Relaxed surfaces of Tb2Br3 (C2/m)

Miller indices refer to the conventional cell with roughly a = 16.2 Å, b = 3.9 Å, c = 10.7 Å, beta = 120.4°. A slab's termination, or an adsorbate's site, needn't be the most stable one. Unless it was free, the lattice is the bulk crystal's, which may come from another functional.

A (20-1) slab (12 Br and 8 Tb atoms), relaxed in r2SCAN+rVV10:
20
Lattice="3.9166 0 0 1.9583 9.7587 0 0 0 28.6937" pbc="T T F"
Br 1.958 6.539 7.684
Br 1.958 2.907 7.848
Tb 3.917 4.778 8.911
Br 3.917 9.353 8.986
Tb 1.958 7.605 10.366
Tb 1.958 2.091 10.608
Br 3.917 0.334 11.976
Tb 3.917 4.886 12.188
Br 1.958 6.837 13.107
Br 1.958 3.075 13.307
Br 3.917 9.041 15.387
Br 3.917 5.28 15.586
Tb 1.958 7.23 16.506
Br 3.917 2.024 16.717
Tb 1.958 0.267 18.085
Tb 3.917 4.511 18.328
Br 1.958 2.763 19.707
Tb 1.958 7.338 19.783
Br 3.917 9.21 20.845
Br 3.917 5.577 21.01

A (001) slab (12 Br and 8 Tb atoms), relaxed in r2SCAN+rVV10:
20
Lattice="3.9166 0 0 -1.9583 8.0688 0 0 0 34.2089" pbc="T T F"
Br 0 1.338 7.992
Tb 1.958 0.636 9.903
Br 0 5.919 9.873
Br 1.958 3.09 11.261
Tb 1.958 6.464 12.021
Tb 0 1.59 12.911
Br 0 4.973 13.553
Br 1.958 2.149 14.961
Tb 0 7.358 15.128
Br 0 5.06 16.998
Br 0 0.078 17.211
Tb 1.958 5.849 19.081
Br 1.958 2.989 19.248
Br 0 0.165 20.656
Tb 0 3.548 21.298
Tb 0 6.742 22.188
Br 1.958 2.048 22.948
Tb 1.958 4.502 24.306
Br 1.958 7.287 24.336
Br 0 3.8 26.217

A (100) slab (12 Br and 8 Tb atoms), relaxed in r2SCAN+rVV10:
20
Lattice="3.9166 0 0 0 10.6321 0 0 0 28.8942" pbc="T T F"
Br 1.958 3.356 7.662
Br 0 10.026 7.795
Tb 1.958 0.945 9.131
Tb 0 3.963 9.79
Br 1.958 6.058 10.198
Br 1.958 10.165 11.55
Tb 0 1.65 12.144
Tb 1.958 4.832 12.826
Br 0 7.028 13.142
Br 1.958 2.32 14.18
Br 0 10.08 14.715
Br 1.958 5.372 15.753
Tb 0 7.568 16.068
Tb 1.958 0.118 16.75
Br 0 2.235 17.345
Br 0 6.343 18.696
Tb 1.958 8.438 19.104
Tb 0 0.823 19.763
Br 1.958 2.375 21.099
Br 0 9.044 21.233

A (10-1) slab (18 Br and 12 Tb atoms), relaxed in r2SCAN+rVV10:
30
Lattice="3.9166 0 0 0 14.4095 0 0 0 33.1704" pbc="T T F"
Br 1.958 14.303 8.039
Br 0 3.797 8.748
Tb 1.958 2.062 9.826
Tb 0 13.423 10.08
Br 1.958 11.303 10.175
Br 1.958 3.127 12.423
Tb 0 0.925 12.769
Br 1.958 9.179 12.919
Tb 1.958 12.132 12.949
Br 0 6.158 13.29
Br 1.958 0.016 14.685
Tb 0 8.441 15.013
Br 0 11.396 15.063
Tb 1.958 5.246 15.211
Br 0 3.096 15.411
Br 0 9.222 17.759
Tb 1.958 7.073 17.959
Br 0 0.922 18.108
Tb 0 3.877 18.157
Br 1.958 12.303 18.485
Br 0 6.16 19.88
Tb 1.958 0.187 20.221
Br 1.958 3.14 20.251
Tb 0 11.394 20.401
Br 1.958 9.192 20.747
Br 1.958 1.015 22.996
Tb 0 13.305 23.091
Tb 1.958 10.256 23.344
Br 0 8.521 24.422
Br 1.958 12.425 25.132

A (201) slab (18 Br and 12 Tb atoms), relaxed in r2SCAN+rVV10 with the first 16 atoms held:
30
Lattice="3.9166 0 0 1.9583 16.1573 0 0 0 32.3712" pbc="T T F"
Br 3.917 15.737 12.352
Br 1.958 7.808 13.511
Tb 1.958 4.964 13.592
Tb 3.917 13.498 14.13
Br 3.917 10.655 14.212
Br 1.958 2.726 15.371
Br 1.958 15.334 15.384
Tb 3.917 7.495 15.642
Tb 3.917 4.373 16.73
Br 1.958 9.142 17
Br 3.917 12.691 16.987
Br 3.917 1.212 18.159
Tb 1.958 14.527 18.241
Tb 1.958 6.903 18.779
Br 1.958 4.06 18.861
Br 1.958 12.288 20.02
Br 1.958 11.01 7.171
Br 3.917 14.499 8.861
Tb 3.917 11.683 9.09
Br 3.917 9.333 10.636
Tb 1.958 14.077 11.023
Br 3.917 4.251 11.679
Tb 1.958 10.972 12.102
Tb 1.958 0.895 20.269
Br 3.917 7.617 20.692
Tb 3.917 13.948 21.348
Br 3.917 2.535 21.736
Tb 3.917 0.185 23.281
Br 1.958 13.526 23.51
Br 1.958 0.858 25.2

A (201) slab (30 Br and 20 Tb atoms), relaxed in r2SCAN+rVV10 with the first 18 atoms held:
50
Lattice="3.9166 0 0 1.9583 16.1573 0 0 0 41.668" pbc="T T F"
Br 1.958 9.142 17
Br 3.917 12.691 16.987
Br 3.917 1.212 18.159
Tb 1.958 14.527 18.241
Tb 1.958 6.903 18.779
Br 1.958 4.06 18.861
Br 3.917 8.738 20.033
Br 1.958 12.288 20.02
Tb 1.958 0.899 20.29
Tb 3.917 13.935 21.378
Br 3.917 2.547 21.648
Br 1.958 6.096 21.635
Br 3.917 10.774 22.807
Tb 3.917 7.931 22.889
Tb 3.917 0.308 23.427
Br 1.958 13.622 23.509
Br 1.958 2.143 24.681
Br 3.917 5.692 24.668
Br 1.958 11.175 7.157
Br 3.917 14.62 8.899
Tb 3.917 11.804 9.091
Br 3.917 9.43 10.599
Tb 1.958 14.176 11.058
Br 3.917 4.198 11.845
Tb 1.958 11.042 12.091
Br 3.917 15.841 12.385
Br 1.958 7.761 13.395
Tb 1.958 4.973 13.738
Tb 3.917 13.524 14.142
Br 3.917 10.654 14.199
Br 1.958 2.685 15.337
Br 1.958 15.348 15.402
Tb 3.917 7.503 15.629
Tb 3.917 4.379 16.753
Tb 1.958 10.455 24.915
Tb 1.958 7.331 26.039
Br 3.917 12.149 26.331
Br 1.958 15.644 26.266
Tb 1.958 1.31 27.526
Br 1.958 4.181 27.469
Tb 3.917 9.861 27.93
Br 3.917 7.073 28.273
Br 3.917 15.151 29.283
Tb 3.917 3.792 29.577
Br 1.958 10.637 29.823
Tb 3.917 0.658 30.61
Br 1.958 5.404 31.069
Tb 1.958 3.031 32.577
Br 1.958 0.215 32.769
Br 3.917 3.66 34.511

A (111) slab (24 Br and 16 Tb atoms), relaxed in r2SCAN+rVV10:
40
Lattice="8.303 0 0 -4.2338 10.5746 0 0 0 27.6453" pbc="T T F"
Br 1.942 9.411 7.301
Br 4.552 6.577 7.407
Br 2.205 0.398 7.608
Tb 5.819 1.245 8.652
Tb 4.379 9.176 8.698
Tb 0.598 2.309 9.001
Br 3.912 3.373 9.166
Tb 6.23 5.031 9.15
Br 0.701 5.148 9.652
Br -1.641 7.927 10.002
Br 3.057 8.189 11.001
Br 4.823 0.276 11.147
Br 1.622 2.117 11.672
Tb 7.613 0.447 11.9
Tb 4.924 3.056 11.982
Tb -0.278 4.203 12.292
Tb 5.336 6.799 12.422
Br 3.009 5.168 12.637
Br -0.211 6.964 13.139
Br -2.697 9.621 13.276
Br 2.148 9.984 14.37
Br 3.895 2.067 14.506
Br 0.676 3.862 15.009
Tb 6.651 2.231 15.223
Tb 3.962 4.828 15.353
Tb -1.24 5.974 15.663
Tb 4.374 8.583 15.745
Br 2.062 6.914 15.973
Br -1.139 8.754 16.499
Br 0.627 0.842 16.644
Br 5.326 1.104 17.643
Br 2.983 3.883 17.993
Tb 5.757 4 18.495
Br -0.227 5.657 18.479
Tb 3.087 6.722 18.644
Tb 3.374 10.429 18.947
Tb -2.135 7.786 18.993
Br 1.479 8.633 20.038
Br -0.868 2.453 20.238
Br -2.492 10.194 20.344

A (60-1) slab (30 Br and 20 Tb atoms), relaxed in r2SCAN+rVV10 with the first 26 atoms held:
50
Lattice="3.9166 0 0 1.9583 28.8745 0 0 0 32.2909" pbc="T T F"
Br 3.917 27.748 12.102
Tb 1.958 8.615 12.303
Br 3.917 14.172 12.892
Br 1.958 6.493 14.196
Br 3.917 0.518 14.682
Tb 1.958 15.304 14.724
Br 3.917 17.439 14.703
Tb 3.917 12.049 14.786
Tb 3.917 27.181 14.904
Br 1.958 9.837 15.008
Br 3.917 21.791 14.987
Tb 1.958 23.926 14.966
Br 3.917 3.863 15.493
Br 3.917 25.058 16.798
Tb 1.958 4.995 17.325
Br 3.917 7.13 17.304
Br 1.958 19.084 17.283
Tb 3.917 1.74 17.387
Tb 3.917 16.872 17.505
Br 3.917 11.482 17.588
Tb 1.958 13.617 17.567
Br 3.917 28.403 17.609
Br 1.958 22.428 18.094
Br 3.917 14.749 19.399
Tb 1.958 20.306 19.988
Br 3.917 1.173 20.189
Br 1.958 5.866 7.66
Br 3.917 2.048 8.786
Br 1.958 9.113 9.447
Tb 3.917 6.984 9.574
Tb 1.958 3.893 9.68
Br 3.917 24.495 10.241
Br 1.958 20.652 11.396
Br 3.917 10.811 12.067
Tb 1.958 25.611 12.152
Tb 3.917 22.514 12.254
Br 1.958 3.136 12.38
Tb 3.917 5.335 12.413
Tb 3.917 23.586 19.878
Br 1.958 25.785 19.911
Tb 3.917 6.407 20.037
Tb 1.958 3.31 20.139
Br 3.917 18.11 20.224
Br 1.958 8.269 20.895
Br 3.917 4.426 22.05
Tb 1.958 25.028 22.611
Tb 3.917 21.937 22.717
Br 1.958 19.808 22.844
Br 3.917 26.873 23.505
Br 1.958 23.055 24.631

A (60-1) slab (42 Br and 28 Tb atoms), relaxed in r2SCAN+rVV10 with the first 36 atoms held:
70
Lattice="3.9166 0 0 1.9583 28.8745 0 0 0 37.4931" pbc="T T F"
Tb 1.958 15.304 14.724
Br 3.917 17.439 14.703
Tb 3.917 12.049 14.786
Tb 3.917 27.181 14.904
Br 1.958 9.837 15.008
Br 3.917 21.791 14.987
Tb 1.958 23.926 14.966
Br 3.917 3.863 15.493
Br 3.917 25.058 16.798
Tb 1.958 4.995 17.325
Br 3.917 7.13 17.304
Br 1.958 19.084 17.283
Tb 3.917 1.74 17.387
Tb 3.917 16.872 17.505
Br 3.917 11.482 17.588
Tb 1.958 13.617 17.567
Br 3.917 28.403 17.609
Br 1.958 22.428 18.094
Br 3.917 14.749 19.399
Br 1.958 8.775 19.884
Tb 3.917 23.561 19.926
Br 1.958 25.696 19.905
Tb 1.958 20.306 19.988
Tb 3.917 6.563 20.106
Br 3.917 1.173 20.189
Tb 1.958 3.308 20.168
Br 3.917 18.094 20.21
Br 1.958 12.119 20.696
Br 3.917 4.44 22
Tb 3.917 13.252 22.527
Br 1.958 15.387 22.506
Br 3.917 27.34 22.485
Tb 1.958 9.997 22.589
Tb 1.958 25.128 22.707
Br 1.958 19.738 22.791
Tb 3.917 21.873 22.769
Br 1.958 5.832 7.694
Br 3.917 2.023 8.841
Br 1.958 9.083 9.467
Tb 3.917 6.955 9.606
Tb 1.958 3.871 9.726
Br 3.917 24.479 10.233
Br 1.958 20.646 11.4
Br 3.917 27.736 12.048
Br 3.917 10.808 12.075
Tb 1.958 25.606 12.144
Tb 1.958 8.593 12.321
Tb 3.917 22.509 12.254
Br 1.958 3.127 12.424
Tb 3.917 5.326 12.46
Br 3.917 14.232 12.877
Br 1.958 6.493 14.249
Br 3.917 0.515 14.679
Br 3.917 7.788 22.814
Br 1.958 1.81 23.245
Br 1.958 22.946 24.616
Tb 3.917 2.977 25.033
Br 1.958 5.176 25.07
Tb 1.958 14.669 25.239
Tb 3.917 28.584 25.172
Tb 3.917 11.572 25.349
Br 1.958 9.442 25.445
Br 1.958 26.37 25.418
Br 3.917 16.531 26.093
Br 1.958 12.699 27.26
Tb 1.958 4.432 27.767
Tb 3.917 1.348 27.887
Br 3.917 28.095 28.027
Br 3.917 6.28 28.652
Br 1.958 2.471 29.799

A (310) slab (24 Br and 16 Tb atoms), relaxed in r2SCAN+rVV10:
40
Lattice="9.9809 0 0 4.1536 9.7872 0 0 0 28.2823" pbc="T T F"
Br 0.842 1.364 7.392
Br 7.923 8.577 8.043
Tb 9.585 3.325 8.931
Br 7.277 5.023 8.968
Br 4.241 3.117 9.347
Tb 2.572 0.909 9.581
Tb 9.085 6.89 10.076
Br 7.913 1.713 10.604
Tb 2.127 4.571 10.557
Br 4.858 9.166 11.041
Br 8.601 9.537 11.456
Br 11.446 7.22 11.559
Tb 7.3 4.263 11.859
Br 4.851 5.831 11.918
Tb 10.191 2.006 12.393
Tb 6.752 7.766 12.972
Br 2.124 3.9 13.33
Br 5.585 2.64 13.532
Tb 9.812 5.656 13.515
Br 8.377 0.383 14.025
Br 2.035 0.592 14.257
Br 8.98 8.122 14.75
Tb 4.753 5.106 14.767
Br 12.441 6.862 14.952
Tb 7.812 2.996 15.311
Tb 4.374 8.756 15.89
Br 9.714 4.931 16.365
Tb 7.265 6.5 16.423
Br 3.119 3.542 16.724
Br 5.963 1.225 16.826
Br 9.706 1.596 17.241
Tb 12.438 6.191 17.725
Br 6.652 9.049 17.678
Tb 5.48 3.872 18.207
Tb 7.839 0.066 18.702
Br 10.323 7.645 18.936
Br 7.288 5.739 19.314
Tb 4.98 7.438 19.351
Br 6.641 2.185 20.239
Br 13.722 9.398 20.891

A (11-2) slab (24 Br and 16 Tb atoms), relaxed in r2SCAN+rVV10:
40
Lattice="8.303 0 0 -1.4625 11.2964 0 0 0 27.8648" pbc="T T F"
Br 6.948 2.126 7.071
Br 0.729 6.073 8.392
Br 4.413 8.526 8.829
Tb 5.58 11.212 8.787
Br 2.488 2.631 8.881
Tb -0.176 3.458 9.229
Tb 7.091 7.87 9.525
Br 5.767 5.122 9.651
Tb 1.764 0.145 9.958
Br 4.848 0.24 10.655
Br 1.141 8.792 10.783
Tb 4.312 8.981 11.764
Br 0.144 3.899 11.997
Br 3.371 6.268 12.104
Tb 7.158 1.205 12.179
Tb 6.134 5.752 12.558
Br 1.647 0.689 12.73
Br 4.933 3.046 12.78
Tb -0.9 9.286 12.916
Br 0.128 6.747 13.904
Br 2.479 9.376 13.96
Tb 3.507 6.838 14.948
Br 7.439 1.781 15.085
Br 2.422 4.138 15.135
Tb 4.776 10.371 15.307
Tb 5.214 3.622 15.686
Br -0.764 9.855 15.761
Br 3.925 0.928 15.867
Tb 6.598 7.143 16.101
Br 1.466 7.331 17.082
Br 7.524 4.587 17.209
Tb 2.305 4.682 17.907
Br 5.143 11.001 18.214
Tb 3.819 8.253 18.339
Tb 4.245 1.369 18.636
Br 1.582 2.196 18.984
Br 6.497 7.597 19.036
Tb 5.33 4.912 19.078
Br 1.878 10.05 19.472
Br 5.425 2.701 20.794

A (40-1) slab (18 Br and 12 Tb atoms), relaxed in r2SCAN+rVV10:
30
Lattice="3.9166 0 0 1.9583 18.7468 0 0 0 29.756" pbc="T T F"
Br 1.958 7.153 7.687
Br 1.958 10.612 8.992
Br 3.917 3.54 9.332
Tb 3.917 8.525 9.428
Tb 1.958 5.487 9.968
Br 3.917 12.69 11.325
Br 3.917 16.197 11.643
Tb 1.958 10.53 11.886
Tb 3.917 7.303 12.481
Br 1.958 5.116 12.74
Br 1.958 0.84 13.033
Tb 1.958 17.477 13.368
Tb 3.917 14.323 13.825
Br 1.958 8.713 14.093
Br 1.958 12.153 14.358
Br 3.917 2.794 15.398
Br 3.917 6.234 15.663
Tb 1.958 0.625 15.931
Tb 1.958 16.217 16.388
Br 3.917 14.107 16.723
Br 3.917 9.831 17.016
Tb 1.958 7.644 17.275
Tb 3.917 4.417 17.87
Br 3.917 17.497 18.113
Br 1.958 2.257 18.431
Tb 3.917 9.46 19.788
Tb 1.958 6.422 20.328
Br 1.958 11.407 20.424
Br 3.917 4.335 20.764
Br 3.917 7.795 22.069

A (110) slab (24 Br and 16 Tb atoms), relaxed in r2SCAN+rVV10:
40
Lattice="8.303 0 0 -3.31 9.3868 0 0 0 30.8351" pbc="T T F"
Br 2.086 8.007 7.275
Br 1.237 0.045 8.15
Tb 4.374 7.412 8.771
Br -1.897 5.497 8.944
Tb 4.843 0.336 9.435
Tb -0.373 1.24 10.215
Br 2.949 5.557 10.35
Br 2.953 2.123 10.655
Tb 5.301 3.744 11.004
Br 0.541 7.982 11.458
Br -0.251 3.68 11.76
Tb 3.348 7.908 12.228
Br 0.655 0.156 12.665
Br 5.585 6.087 12.836
Tb 3.999 0.932 13.188
Tb 7.062 1.942 13.881
Br 2.12 6.113 14.202
Br 2.097 2.701 14.499
Tb 4.394 4.332 14.86
Br -0.326 8.548 15.259
Br -1.148 4.279 15.576
Tb 2.435 8.494 15.975
Br -0.26 0.739 16.336
Br 4.71 6.713 16.633
Tb 3.078 1.498 16.955
Tb 6.141 2.508 17.647
Br 1.245 6.739 17.999
Br 1.182 3.284 18.17
Tb 3.481 4.919 18.607
Br -1.222 9.146 19.075
Br 6.289 4.844 19.377
Tb 1.529 9.082 19.831
Br 7.187 1.316 20.18
Br 3.881 7.27 20.486
Tb 2.21 2.199 20.62
Tb 5.297 3.103 21.4
Br 0.424 7.329 21.891
Tb 2.455 5.414 22.064
Br 0.6 3.395 22.685
Br 4.744 4.82 23.56

A (30-1) slab (24 Br and 16 Tb atoms), relaxed in r2SCAN+rVV10:
40
Lattice="3.9166 0 0 0 27.9341 0 0 0 29.5321" pbc="T T F"
Br 1.958 8.364 7.69
Br 1.958 11.972 8.5
Tb 0 9.967 9.224
Br 0 5.021 9.811
Tb 1.958 7.034 10.184
Br 0 17.846 10.341
Br 0 14.347 10.528
Br 0 21.388 11.212
Tb 1.958 12.293 11.38
Tb 1.958 19.358 11.866
Tb 0 9.184 12.418
Tb 0 16.316 12.779
Br 1.958 7.055 12.979
Br 1.958 27.221 12.991
Br 1.958 23.705 13.232
Br 1.958 14.245 13.608
Br 1.958 10.806 13.817
Br 1.958 2.858 13.856
Tb 0 21.638 14.103
Tb 0 0.816 14.496
Tb 1.958 18.573 15.036
Tb 1.958 25.685 15.429
Br 0 8.583 15.715
Br 0 16.531 15.676
Br 0 5.144 15.924
Br 0 23.618 16.3
Br 0 20.102 16.541
Br 0 12.335 16.554
Tb 1.958 3.073 16.753
Tb 1.958 10.205 17.114
Tb 0 0.031 17.666
Tb 0 7.096 18.152
Br 1.958 25.935 18.32
Br 1.958 5.042 19.004
Br 1.958 1.543 19.191
Tb 0 12.355 19.349
Br 1.958 14.368 19.721
Tb 1.958 9.422 20.308
Br 0 7.418 21.032
Br 0 11.025 21.842
